Relaxed point defects in Tm2Si9B36C (Cm)

Each is one defect in a periodic cell, named by the atoms that it adds and removes. Nearby atoms may have rearranged, and its site needn't be the most stable one. Unless it was free, the lattice is the bulk crystal's, which may come from another functional.

One interstitial C atom (B72C3Si18Tm4, charge +2), loosely relaxed in r2SCAN:
97
Lattice="4.1016 5.0428 7.6877 -4.1016 5.0428 -7.6877 -8.3459 5.0428 7.6796" pbc="T T T"
B -4.641 5.927 -3.963
B -6.367 6.513 -3.851
B -3.735 7.142 -2.992
B -6.544 7.94 -2.831
B -5.349 6.629 -2.457
B -4.914 8.327 -2.273
Si -2.09 3.083 -1.871
Si -2.085 7.005 -1.86
Si -8.336 8.124 -1.891
Si -5.717 5.047 -1.236
B -4.222 9.181 -0.978
B -2.52 8.664 -0.627
Si -2.106 5.04 -0.528
Tm -0.034 2.444 -0.003
Tm -6.198 7.518 0.013
Tm -0.053 7.64 0.014
B -4.887 10.096 0.401
Si -4.167 5.058 0.552
B -3.783 8.634 0.632
Si -10.728 10.075 0.944
B -2.145 9.175 1.069
Si -6.919 10.091 1.139
Si -0.522 5.046 1.227
B -3.613 10.092 1.617
Si -4.106 3.11 1.882
Si -4.108 6.999 1.888
Si -10.352 8.031 1.96
B -7.528 6.84 2.296
B -1.336 1.809 2.366
B -1.334 8.286 2.371
B -0.85 3.529 2.541
B -0.848 6.568 2.537
B -7.096 8.577 2.487
B -7.087 11.61 2.485
B -5.872 7.314 2.824
B 0.329 2.247 2.931
B 0.326 7.85 2.931
B -8.684 8.036 3.046
B -2.473 3.035 3.06
B -2.474 7.057 3.064
Si -3.558 10.09 3.539
B -6.698 5.938 3.625
B -0.544 9.216 3.72
B -8.427 6.479 3.804
B -2.285 8.626 3.843
B -6.051 8.813 3.92
B -6.037 11.377 3.912
B 0.179 3.747 3.997
B -1.586 4.203 4.049
B 0.181 6.351 3.991
B -7.824 9.243 4.013
B -7.83 10.942 4.017
B -1.595 5.89 4.052
C -5.169 10.102 4.349
C 1.085 5.059 4.373
B -5.795 7.199 4.575
B -5.799 12.993 4.572
B 0.358 7.998 4.693
B -8.644 7.895 4.836
B -8.648 12.287 4.83
B -2.449 7.197 4.856
B -7.356 6.66 5.13
B -1.255 8.506 5.235
B -0.827 6.814 5.41
B -7.015 8.341 5.363
B -7.025 11.847 5.36
Si -4.236 7.004 5.795
B 1.268 5.047 5.982
B -4.994 10.092 5.951
Si -7.115 5.05 6.218
B -0.121 5.955 6.717
B -6.356 9.177 6.689
B -6.357 11.003 6.699
B -4.64 8.646 6.988
B -4.643 11.537 6.995
Si -4.538 5.06 7.07
B 1.583 6.473 7.058
B -3.588 10.093 7.184
B 2.676 5.044 7.443
C -8.193 5.042 7.655
Tm -2.103 7.618 7.705
B -6.94 10.085 8.099
B 0.323 6.508 8.317
B -5.86 8.628 8.294
B -5.864 11.546 8.299
B -4.164 9.183 8.628
B -4.165 11.002 8.64
B 1.965 5.97 8.767
B -5.608 10.089 9.256
Si -6.246 7.103 9.637
B -3.421 8.299 9.984
B -1.768 7.831 10.511
B -4.584 7.099 10.728
Si -5.652 10.088 11.201
B -2.599 9.212 11.311
B -4.336 8.672 11.49
B -3.263 8.483 12.819

One interstitial C atom (B72C3Si18Tm4, charge +4), loosely relaxed in r2SCAN:
97
Lattice="4.1016 5.0428 7.6877 -4.1016 5.0428 -7.6877 -8.3459 5.0428 7.6796" pbc="T T T"
B -4.664 5.922 -3.976
B -6.393 6.542 -3.857
B -3.739 7.131 -3.013
B -6.543 7.953 -2.856
B -5.355 6.638 -2.474
B -4.912 8.329 -2.298
Si -2.107 3.106 -1.881
Si -2.103 6.977 -1.867
Si -8.302 8.159 -1.888
Si -5.668 5.046 -1.24
B -4.217 9.18 -0.992
B -2.515 8.643 -0.685
Si -2.104 5.043 -0.546
Tm -6.133 7.58 -0.048
Tm -0.14 2.459 0.12
Tm -0.156 7.642 0.123
B -4.815 10.091 0.407
Si -4.155 5.054 0.557
B -3.746 8.627 0.626
Si -10.394 10.093 0.561
B -2.072 9.187 0.982
Si -0.525 5.051 1.219
Si -6.761 10.09 1.159
B -3.523 10.094 1.58
Si -4.102 3.119 1.863
Si -4.098 6.993 1.875
Si -10.373 8.167 1.869
B -7.526 6.851 2.299
B -1.338 1.805 2.352
B -1.331 8.291 2.358
B -0.837 3.521 2.531
B -0.831 6.578 2.531
B -7.053 8.564 2.459
B -7.046 11.62 2.461
B -5.863 7.228 2.846
B 0.33 2.226 2.906
B 0.334 7.876 2.904
B -2.472 3.051 3.04
B -2.472 7.042 3.046
B -8.71 8.04 2.982
Si -3.478 10.09 3.522
B -6.754 5.923 3.7
B -0.558 9.221 3.708
B -8.488 6.526 3.788
B -2.302 8.597 3.841
B -5.993 11.488 3.841
B -6.016 8.694 3.855
B -7.839 9.226 3.946
B 0.183 3.744 3.984
B -1.577 4.205 4.027
B -1.58 5.888 4.031
B 0.193 6.356 3.973
B -7.846 10.939 3.958
C 1.075 5.053 4.348
C -5.255 10.09 4.359
B -5.827 7.136 4.644
B -5.827 13.04 4.644
B 0.361 8.01 4.669
B -2.446 7.183 4.833
B -8.683 7.954 4.814
B -8.685 12.22 4.822
B -7.496 6.609 5.2
B -1.255 8.5 5.219
B -7.041 8.364 5.311
C -6.428 10.104 5.292
B -7.041 11.813 5.305
B -0.819 6.811 5.386
Si -4.202 6.971 5.807
B 1.25 5.047 5.955
B -4.789 10.086 6.005
Si -7.833 5.046 6.474
B -0.114 5.955 6.704
B -6.306 9.177 6.72
B -6.293 11.001 6.734
B 1.589 6.493 7.004
B -4.58 8.617 6.99
B -4.581 11.563 6.988
Si -4.269 5.046 7.124
B 2.637 5.049 7.215
B -3.504 10.092 7.232
Tm -2.028 7.553 7.643
B -6.927 10.092 8.114
B 0.36 6.519 8.314
B -5.846 8.62 8.349
B -5.831 11.582 8.338
B -4.138 9.177 8.642
B -4.136 11.017 8.639
B 2.033 5.958 8.678
B -5.579 10.106 9.252
Si -6.267 6.989 9.574
B -3.419 8.292 10.002
B -1.759 7.914 10.535
B -4.606 7.093 10.686
Si -5.656 10.081 11.221
B -2.653 9.213 11.389
B -4.396 8.611 11.507
B -3.38 8.516 12.905

One interstitial C atom (B72C3Si18Tm4, charge -2), loosely relaxed in r2SCAN:
97
Lattice="4.1016 5.0428 7.6877 -4.1016 5.0428 -7.6877 -8.3459 5.0428 7.6796" pbc="T T T"
B -4.624 5.932 -4.02
B -6.353 6.499 -3.873
B -3.71 7.156 -3.042
B -6.536 7.9 -2.838
B -5.284 6.631 -2.512
B -4.901 8.321 -2.29
Si -2.086 3.086 -1.874
Si -2.087 6.994 -1.859
Si -8.335 8.124 -1.843
Si -5.128 5.039 -1.344
B -4.227 9.168 -0.968
B -2.514 8.64 -0.678
Si -1.956 5.047 -0.533
Tm 0.002 2.539 0.016
Tm -6.249 7.253 0.019
Tm 0.001 7.54 0.014
B -4.797 10.087 0.44
Si -3.953 5.061 0.596
B -3.734 8.632 0.645
Si -10.404 10.081 0.558
B -2.037 9.178 0.965
Si -0.502 5.044 1.243
Si -6.729 10.083 1.188
B -3.475 10.091 1.59
Si -4.104 3.099 1.878
Si -4.093 7.013 1.89
Si -10.365 8.146 1.878
B -1.308 1.806 2.328
B -7.586 6.839 2.345
B -1.302 8.281 2.33
B -0.841 3.521 2.533
B -0.833 6.569 2.529
B -7.07 8.565 2.511
B -7.064 11.608 2.51
B 0.345 2.239 2.886
B -5.898 7.255 2.894
B 0.349 7.854 2.883
B -8.701 8.073 3.038
B -2.464 3.015 3.055
B -2.459 7.068 3.061
Si -3.517 10.084 3.542
B -6.79 5.918 3.706
B -0.521 9.204 3.666
B -8.514 6.509 3.815
B -2.258 8.631 3.821
B 0.178 3.751 3.983
B -1.585 4.19 4.046
B 0.19 6.339 3.972
B -6.058 8.779 3.983
B -7.812 9.234 4.024
B -7.815 10.932 4.027
B -6.047 11.394 3.975
B -1.585 5.894 4.05
C 1.064 5.047 4.377
C -5.153 10.087 4.369
B 0.393 7.977 4.639
B -5.867 7.131 4.676
B -5.868 13.04 4.673
B -8.675 7.923 4.824
B -8.681 12.243 4.826
B -2.437 7.228 4.851
B -7.488 6.622 5.213
B -1.178 8.498 5.179
B -0.807 6.808 5.392
B -7.062 8.319 5.392
B -7.072 11.849 5.39
Si -4.234 6.993 5.851
B 1.233 5.042 5.982
B -5.033 10.083 6.001
Si -7.845 5.041 6.465
B -0.125 5.959 6.727
B -6.401 9.174 6.718
B -6.403 10.988 6.726
B 1.588 6.493 7.014
B -4.719 8.636 7.046
B -4.714 11.527 7.044
Si -4.24 5.034 7.14
B 2.642 5.046 7.207
B -3.744 10.079 7.37
C -2.254 10.063 7.623
Tm -2.168 7.832 7.704
B -6.995 10.081 8.139
B 0.369 6.508 8.333
B -5.956 8.617 8.344
B -5.954 11.552 8.345
B 2.067 5.96 8.661
B -4.334 9.158 8.73
B -4.332 11.012 8.734
B -5.719 10.084 9.304
Si -6.258 6.989 9.578
B -3.474 8.289 10.037
B -1.793 7.879 10.581
B -4.597 7.05 10.73
Si -5.671 10.083 11.232
B -2.688 9.212 11.392
B -4.423 8.619 11.512
B -3.389 8.502 12.906

One interstitial C atom (B72C3Si18Tm4, charge +1, atomic moments summing to 0.7 μB), loosely relaxed in r2SCAN:
97
Lattice="4.1016 5.0428 7.6877 -4.1016 5.0428 -7.6877 -8.3459 5.0428 7.6796" pbc="T T T"
B -4.648 5.929 -3.965
B -6.377 6.519 -3.853
B -3.735 7.141 -2.992
B -6.541 7.945 -2.834
B -5.352 6.633 -2.46
B -4.912 8.329 -2.276
Si -2.092 3.089 -1.858
Si -2.088 7.003 -1.851
Si -8.335 8.123 -1.894
Si -5.721 5.047 -1.24
B -4.216 9.18 -0.977
B -2.515 8.66 -0.633
Si -2.1 5.047 -0.541
Tm -0.031 2.414 -0.001
Tm -6.195 7.524 0.015
Tm -0.043 7.67 0.013
B -4.88 10.095 0.401
Si -4.169 5.05 0.548
B -3.789 8.632 0.638
Si -10.723 10.078 0.936
B -2.151 9.172 1.062
Si -6.915 10.091 1.139
Si -0.52 5.047 1.218
B -3.606 10.096 1.613
Si -4.11 3.106 1.883
Si -4.11 7.002 1.887
Si -10.348 8.044 1.95
B -7.53 6.843 2.299
B -1.34 1.813 2.365
B -1.335 8.284 2.37
B -0.845 3.532 2.538
B -0.842 6.566 2.535
B -7.092 8.578 2.488
B -7.083 11.607 2.485
B -5.877 7.311 2.828
B 0.33 2.248 2.93
B 0.329 7.85 2.93
B -8.683 8.042 3.048
B -2.47 3.041 3.059
B -2.47 7.051 3.064
Si -3.547 10.089 3.541
B -6.709 5.94 3.628
B -0.548 9.214 3.719
B -8.441 6.485 3.804
B -2.291 8.621 3.843
B -6.049 8.815 3.925
B -6.037 11.373 3.916
B 0.18 3.749 4
B -1.58 4.204 4.048
B 0.185 6.349 3.993
B -7.819 9.242 4.013
B -7.822 10.941 4.018
B -1.586 5.889 4.052
C -5.164 10.099 4.345
C 1.092 5.056 4.375
B -5.802 7.197 4.579
B -5.805 12.993 4.576
B 0.361 7.999 4.692
B -8.645 7.9 4.835
B -8.648 12.281 4.832
B -2.446 7.19 4.854
B -7.361 6.66 5.135
B -1.255 8.503 5.233
B -0.823 6.811 5.408
B -7.014 8.342 5.361
B -7.023 11.843 5.357
Si -4.234 7.008 5.795
B -4.994 10.09 5.949
B 1.277 5.047 5.989
Si -7.156 5.046 6.216
B -0.115 5.956 6.717
B -6.354 9.177 6.69
B -6.354 11.003 6.699
B -4.64 8.644 6.986
B -4.641 11.538 6.991
Si -4.53 5.063 7.07
B 1.589 6.479 7.054
B -3.589 10.092 7.184
B 2.658 5.048 7.436
C -8.206 5.044 7.673
Tm -2.098 7.611 7.705
B -6.935 10.088 8.099
B 0.317 6.513 8.324
B -5.861 8.632 8.297
B -5.863 11.548 8.301
B -4.166 9.182 8.628
B -4.165 11.003 8.639
B 1.956 5.975 8.758
B -5.606 10.091 9.255
Si -6.242 7.095 9.633
B -3.424 8.294 9.988
B -1.772 7.834 10.515
B -4.582 7.092 10.734
Si -5.642 10.088 11.203
B -2.608 9.207 11.314
B -4.347 8.659 11.492
B -3.265 8.481 12.824

One interstitial C atom (B72C3Si18Tm4, charge +3, atomic moments summing to 0.7 μB), loosely relaxed in r2SCAN:
97
Lattice="4.1016 5.0428 7.6877 -4.1016 5.0428 -7.6877 -8.3459 5.0428 7.6796" pbc="T T T"
B -4.659 5.92 -3.975
B -6.39 6.53 -3.853
B -3.743 7.133 -3.011
B -6.547 7.947 -2.852
B -5.354 6.636 -2.47
B -4.916 8.33 -2.294
Si -2.1 3.116 -1.88
Si -2.103 6.99 -1.877
Si -8.321 8.152 -1.889
Si -5.662 5.041 -1.237
B -4.222 9.184 -0.986
B -2.517 8.648 -0.684
Si -2.097 5.045 -0.539
Tm -6.163 7.593 -0.036
Tm -0.11 7.618 0.042
Tm -0.131 2.453 0.121
B -4.817 10.094 0.417
Si -4.149 5.066 0.556
B -3.744 8.63 0.628
Si -10.411 10.091 0.567
B -2.062 9.183 0.979
Si -0.52 5.043 1.217
Si -6.774 10.109 1.167
B -3.519 10.091 1.591
Si -10.373 8.138 1.839
Si -4.113 3.12 1.887
Si -4.106 6.997 1.877
B -7.539 6.854 2.292
B -1.318 8.286 2.344
B -1.336 1.802 2.356
B -0.84 3.519 2.534
B -0.827 6.573 2.523
B -7.085 8.577 2.452
B -7.067 11.653 2.462
B -5.879 7.246 2.835
B 0.331 2.227 2.907
B 0.341 7.865 2.895
B -2.471 3.043 3.047
B -2.466 7.045 3.039
B -8.715 8.058 2.974
Si -3.489 10.078 3.547
B -6.768 5.937 3.677
B -0.549 9.215 3.7
B -8.497 6.54 3.787
B -2.288 8.598 3.832
B -6.051 8.72 3.84
B -7.881 9.276 3.919
B -7.849 10.976 3.948
B -6.074 11.487 3.888
B 0.181 3.745 3.986
B -1.58 4.202 4.03
B -1.579 5.887 4.029
B 0.192 6.353 3.972
C -5.271 10.104 4.32
C 1.074 5.052 4.351
B -5.832 7.136 4.622
B 0.367 8.005 4.665
B -5.863 13.068 4.661
B -2.441 7.185 4.828
B -8.69 7.975 4.793
B -8.697 12.271 4.8
B -7.481 6.637 5.192
B -1.249 8.499 5.215
B -7.028 8.367 5.29
B -7.082 11.905 5.334
B -0.818 6.81 5.387
C -6.187 9.851 5.485
Si -4.196 6.959 5.801
B 1.246 5.049 5.958
B -4.683 10.053 5.972
Si -7.835 5.067 6.461
B -0.116 5.958 6.71
B -6.397 11.017 6.667
B -6.279 9.036 6.789
B 1.585 6.498 7.009
B -4.6 11.55 6.98
Si -4.273 5.039 7.128
B -4.522 8.566 7.052
B 2.634 5.056 7.214
B -3.501 10.086 7.235
Tm -2.019 7.565 7.675
B -6.927 10.072 8.108
B 0.36 6.518 8.325
B -5.838 11.54 8.281
B -5.817 8.596 8.356
B -4.146 11.01 8.637
B 2.033 5.955 8.682
B -4.114 9.183 8.666
B -5.586 10.106 9.25
Si -6.255 6.985 9.582
B -3.415 8.324 10.008
B -1.77 7.903 10.562
B -4.598 7.104 10.689
Si -5.66 10.104 11.205
B -2.665 9.24 11.371
B -4.403 8.652 11.477
B -3.396 8.554 12.884

One interstitial C atom (B72C3Si18Tm4, charge -1, atomic moments summing to 0.5 μB), loosely relaxed in r2SCAN:
97
Lattice="4.1016 5.0428 7.6877 -4.1016 5.0428 -7.6877 -8.3459 5.0428 7.6796" pbc="T T T"
B -4.625 5.938 -4.053
B -6.361 6.503 -3.903
B -3.709 7.183 -3.091
B -6.54 7.913 -2.87
B -5.293 6.66 -2.554
B -4.906 8.335 -2.329
Si -2.131 3.097 -1.87
Si -2.138 6.981 -1.862
Si -8.317 8.129 -1.844
Si -5.07 5.046 -1.501
B -4.243 9.17 -0.992
B -2.532 8.637 -0.699
Si -2.423 5.027 -0.547
C -6.088 5.034 0.001
Tm -6.222 7.372 -0.013
Tm 0.009 7.565 0.032
B -4.817 10.087 0.42
B -3.753 8.63 0.622
Si -10.4 10.083 0.56
Si -4.422 5.045 0.865
B -2.057 9.177 0.944
Si -0.628 5.045 1.13
Si -6.744 10.083 1.211
B -3.495 10.09 1.57
Si -4.133 3.032 1.946
Si -4.13 7.065 1.948
Si -10.343 8.143 1.881
B -1.317 1.807 2.298
B -1.311 8.279 2.301
B -7.568 6.854 2.377
B -0.856 3.539 2.487
B -0.849 6.551 2.485
B -7.071 8.574 2.547
B -7.067 11.597 2.545
B 0.337 2.256 2.844
B 0.342 7.837 2.843
B -5.898 7.29 2.939
B -2.461 3.017 3.03
B -2.459 7.067 3.034
B -8.698 8.082 3.071
B -8.697 12.082 3.076
Si -3.517 10.083 3.521
B -0.519 9.197 3.632
B -6.783 5.924 3.736
B -8.513 6.519 3.849
B -2.259 8.629 3.79
B 0.17 3.765 3.937
B 0.181 6.327 3.928
B -1.592 4.197 4.009
B -1.592 5.891 4.014
B -6.052 8.788 4.014
B -6.042 11.382 4.005
B -7.808 9.24 4.06
B -7.811 10.924 4.064
C 1.059 5.048 4.347
C -5.131 10.087 4.384
B 0.395 7.953 4.594
B -5.865 7.136 4.706
B -5.867 13.033 4.703
B -2.437 7.218 4.819
B -8.673 7.947 4.868
B -8.68 12.216 4.869
B -1.184 8.475 5.138
B -7.484 6.631 5.241
B -0.811 6.798 5.355
B -7.039 8.326 5.424
B -7.049 11.84 5.422
Si -4.212 6.993 5.847
B 1.217 5.042 5.954
B -4.939 10.081 6.004
Si -7.854 5.04 6.469
B -0.141 5.957 6.704
B -6.326 9.173 6.726
B -6.327 10.987 6.734
B 1.571 6.494 6.993
B -4.625 8.649 7.056
B -4.623 11.516 7.057
Si -4.235 5.048 7.162
B 2.622 5.045 7.189
B -3.564 10.082 7.446
Tm -8.322 7.56 7.71
Tm -2.126 7.735 7.683
B -6.967 10.079 8.122
B 0.351 6.505 8.311
B -5.899 8.622 8.345
B -5.9 11.547 8.345
B 2.047 5.96 8.64
B -4.264 9.158 8.754
B -4.263 11.014 8.76
B -5.69 10.086 9.309
Si -6.238 6.99 9.58
B -3.457 8.271 10.07
B -1.793 7.839 10.628
Si -5.657 10.082 11.242
B -2.68 9.204 11.42
B -4.422 8.606 11.546
B -3.385 8.492 12.935

Tm in place of one Si atom (B72C2Si17Tm5, charge +1), loosely relaxed in r2SCAN:
96
Lattice="4.1016 5.0428 7.6877 -4.1016 5.0428 -7.6877 -8.3459 5.0428 7.6796" pbc="T T T"
Tm -3.677 5.033 -6.026
B -4.693 5.957 -3.938
B -6.408 6.531 -3.864
B -3.75 7.139 -2.993
B -6.566 7.961 -2.847
B -5.379 6.637 -2.457
B -4.922 8.327 -2.286
Si -2.107 3.106 -1.883
Si -2.105 6.978 -1.885
Si -8.365 8.192 -1.818
Si -5.708 5.04 -1.22
B -4.224 9.17 -0.979
B -2.512 8.632 -0.697
Si -2.118 5.052 -0.557
Tm -6.229 7.562 0.037
B -4.797 10.083 0.425
Si -4.166 5.038 0.566
B -3.732 8.618 0.629
B -2.04 9.179 0.946
Si -0.518 5.036 1.204
Si -6.757 10.09 1.226
B -3.476 10.087 1.576
Si -10.266 8.03 1.786
Si -4.122 3.102 1.877
Si -4.117 6.991 1.885
B -1.332 1.829 2.342
B -7.524 6.842 2.311
B -1.322 8.251 2.351
B -0.828 3.525 2.514
B -0.825 6.556 2.511
B -7.032 8.556 2.511
B -7.024 11.625 2.511
B 0.357 2.242 2.912
B -5.869 7.263 2.896
B 0.363 7.833 2.918
B -2.472 3.045 3.032
B -2.47 7.033 3.038
B -8.667 8.076 3.002
Si -3.526 10.082 3.515
B -6.772 5.921 3.691
B -0.59 9.17 3.749
B -8.502 6.515 3.778
B -2.315 8.597 3.833
B 0.19 3.745 3.985
B -1.571 4.196 4.019
B -1.573 5.882 4.024
B 0.197 6.337 3.977
B -6.033 8.78 3.967
B -7.796 9.243 3.996
B -7.794 10.936 3.999
B -6.018 11.403 3.958
C 1.083 5.043 4.348
C -5.146 10.093 4.329
B -5.863 7.12 4.667
B 0.352 7.987 4.692
B -5.859 13.061 4.667
B -2.47 7.164 4.844
B -8.671 7.935 4.792
B -8.669 12.244 4.793
B -7.491 6.612 5.192
B -1.278 8.484 5.24
B -0.83 6.796 5.399
B -7.033 8.322 5.354
B -7.038 11.861 5.353
Si -4.258 6.945 5.859
B -4.96 10.086 5.927
B 1.236 5.036 5.952
Si -7.82 5.051 6.526
B -0.123 5.949 6.716
B -6.323 9.181 6.661
B -6.323 10.985 6.672
B 1.591 6.494 6.991
B -4.613 8.643 6.969
B -4.616 11.531 6.975
B 2.638 5.042 7.159
B -3.566 10.09 7.178
Si -4.423 5.057 7.366
Tm -8.276 7.652 7.489
Tm -8.295 12.484 7.492
Tm -2.148 7.555 7.719
B -6.913 10.08 8.079
B 0.369 6.513 8.317
B -5.833 8.655 8.272
B -5.837 11.508 8.276
B 2.061 5.955 8.641
B -4.142 9.181 8.624
B -4.144 10.995 8.633
B -5.586 10.083 9.246
Si -6.141 7.068 9.457
B -3.412 8.292 10.006
B -1.76 7.878 10.586
B -4.562 7.064 10.697
Si -5.64 10.085 11.19
B -2.665 9.219 11.377
B -4.399 8.625 11.477
B -3.385 8.525 12.889

Tm in place of one Si atom (B72C2Si17Tm5, charge +3, atomic moments summing to 1.3 μB), loosely relaxed in r2SCAN:
96
Lattice="4.1016 5.0428 7.6877 -4.1016 5.0428 -7.6877 -8.3459 5.0428 7.6796" pbc="T T T"
B -4.652 5.924 -3.963
B -6.381 6.513 -3.868
B -3.874 7.187 -3.041
B -6.549 7.937 -2.839
B -5.369 6.62 -2.437
B -4.929 8.34 -2.253
Si -8.33 8.152 -1.864
Si -2.126 3.064 -1.787
Si -5.711 5.034 -1.203
B -4.231 9.177 -0.957
Si -2.117 5.124 -0.6
B -2.561 8.707 -0.626
Tm -0.295 7.469 -0.202
Tm -6.248 7.552 0.052
B -4.808 10.092 0.446
Si -4.144 5.065 0.583
Si -10.375 10.092 0.566
B -3.744 8.631 0.661
B -2.039 9.19 0.996
Si -0.51 5.051 1.218
Si -6.743 10.092 1.218
B -3.479 10.103 1.599
Si -10.373 8.101 1.817
Si -4.1 3.089 1.898
Si -4.114 7.006 1.911
B -1.298 1.801 2.337
B -7.548 6.85 2.327
B -1.296 8.289 2.339
B -0.814 3.52 2.531
B -0.819 6.579 2.518
B -7.058 8.568 2.52
B -7.03 11.625 2.5
B 0.396 2.234 2.917
B -5.889 7.279 2.907
B 0.362 7.872 2.917
B -2.453 7.06 3.047
B -8.696 8.077 3.023
B -2.426 3.029 3.06
Si -3.529 10.081 3.537
B -6.787 5.932 3.703
B -0.549 9.191 3.721
B -8.512 6.519 3.807
B -2.288 8.623 3.828
Tm -10.327 10.115 3.937
B 0.213 3.763 4.01
B -1.573 4.204 4.045
B -1.566 5.899 4.036
B 0.201 6.355 3.984
B -6.043 8.792 3.987
B -7.802 9.229 4.02
B -7.786 10.951 4.008
B -6.017 11.399 3.966
C 1.084 5.058 4.372
C -5.155 10.097 4.356
B -5.876 7.137 4.682
B 0.355 7.999 4.691
B -5.865 13.058 4.678
B -2.446 7.199 4.837
B -8.688 7.935 4.83
B -8.628 12.263 4.765
B -7.492 6.626 5.217
B -1.267 8.505 5.236
B -0.829 6.808 5.408
B -7.049 8.325 5.401
B -7.048 11.859 5.388
Si -4.227 6.991 5.815
B 1.247 5.037 5.971
B -4.981 10.094 5.958
Si -7.845 5.035 6.473
B -0.133 5.951 6.73
B -6.349 9.182 6.699
B -6.357 11.002 6.709
B 1.577 6.463 7.029
B -4.628 8.645 6.989
B -4.641 11.547 6.998
B 2.65 5.041 7.215
Si -4.222 5.058 7.152
B -3.584 10.101 7.194
Tm -2.148 7.549 7.682
Tm -8.342 7.573 7.672
B -6.928 10.093 8.106
B 0.368 6.508 8.335
B -5.844 8.659 8.3
B -5.859 11.547 8.305
B -4.154 9.191 8.64
B 2.072 5.96 8.679
B -4.164 11.009 8.653
B -5.602 10.1 9.261
Si -6.204 7.053 9.513
B -3.413 8.305 10.002
B -1.763 7.871 10.593
B -4.561 7.073 10.706
Si -5.655 10.095 11.204
B -2.67 9.227 11.381
B -4.408 8.63 11.489
B -3.383 8.516 12.898

Tm in place of one Si atom (B72C2Si17Tm5, charge +5), loosely relaxed in r2SCAN:
96
Lattice="4.1016 5.0428 7.6877 -4.1016 5.0428 -7.6877 -8.3459 5.0428 7.6796" pbc="T T T"
B -4.663 5.926 -4.02
B -6.384 6.505 -3.926
Tm -2.079 5.05 -3.839
B -3.756 7.126 -3.043
B -6.545 7.927 -2.91
B -5.371 6.623 -2.511
B -4.924 8.318 -2.325
Si -2.133 3.037 -1.857
Si -8.341 8.101 -1.928
Si -2.121 7.026 -1.842
Si -5.716 5.037 -1.284
B -4.238 9.167 -1.015
B -2.538 8.653 -0.705
Si -2.148 5.035 -0.553
Tm -0.061 2.577 -0.029
Tm -6.182 7.51 0.003
Tm -0.041 7.544 -0.028
B -4.803 10.082 0.395
Si -4.203 5.049 0.542
B -3.746 8.618 0.602
B -2.042 9.17 0.932
Si -0.502 5.047 1.194
Si -6.74 10.085 1.19
B -3.479 10.086 1.544
Si -10.307 8.036 1.803
Si -4.112 3.096 1.854
Si -4.109 6.996 1.867
B -1.317 1.799 2.278
B -7.53 6.831 2.285
B -1.308 8.282 2.288
B -0.83 3.513 2.48
B -0.822 6.573 2.476
B -7.041 8.553 2.477
B -7.034 11.617 2.467
B 0.35 2.208 2.858
B -5.879 7.269 2.861
B 0.367 7.871 2.851
B -2.455 3.027 2.988
B -2.454 7.048 2.993
B -8.665 8.087 2.984
Si -3.528 10.079 3.478
B -6.77 5.92 3.658
B -0.562 9.194 3.664
B -8.526 6.51 3.782
B -2.294 8.616 3.772
B 0.199 6.337 3.938
B -6.032 8.789 3.94
B -6.017 11.385 3.924
B 0.185 3.747 3.95
B -1.573 4.193 3.981
B -1.574 5.883 3.985
B -7.796 9.232 3.979
B -7.795 10.938 3.98
C 1.071 5.039 4.321
C -5.147 10.089 4.306
B -5.867 7.136 4.629
B 0.347 7.994 4.633
B -5.865 13.038 4.621
B -2.456 7.188 4.783
B -8.687 7.944 4.787
B -8.678 12.224 4.787
B -7.464 6.655 5.18
B -1.272 8.494 5.183
B -0.832 6.801 5.359
B -7.046 8.338 5.357
B -7.05 11.841 5.351
Si -4.238 7.017 5.776
B 1.223 5.036 5.917
B -4.967 10.082 5.904
B -6.349 9.184 6.647
B -0.138 5.949 6.679
B -6.344 10.989 6.655
B -4.618 8.644 6.947
B -4.617 11.521 6.949
Si -4.082 5.027 7.014
B 1.562 6.465 6.982
B 2.628 5.04 7.167
B -3.57 10.085 7.15
Tm -2.07 7.619 7.687
B -6.925 10.09 8.061
B -5.839 8.647 8.228
B -5.836 11.535 8.232
B 0.356 6.508 8.29
B 2.061 5.96 8.625
B -4.144 9.18 8.6
B -4.144 10.994 8.61
B -5.607 10.088 9.228
Si -6.209 7.192 9.558
B -3.419 8.293 9.971
B -1.771 7.863 10.543
B -4.553 7.045 10.677
Si -5.665 10.083 11.17
B -2.669 9.211 11.341
B -4.417 8.615 11.463
B -3.365 8.477 12.86
Si -3.94 10.088 13.872
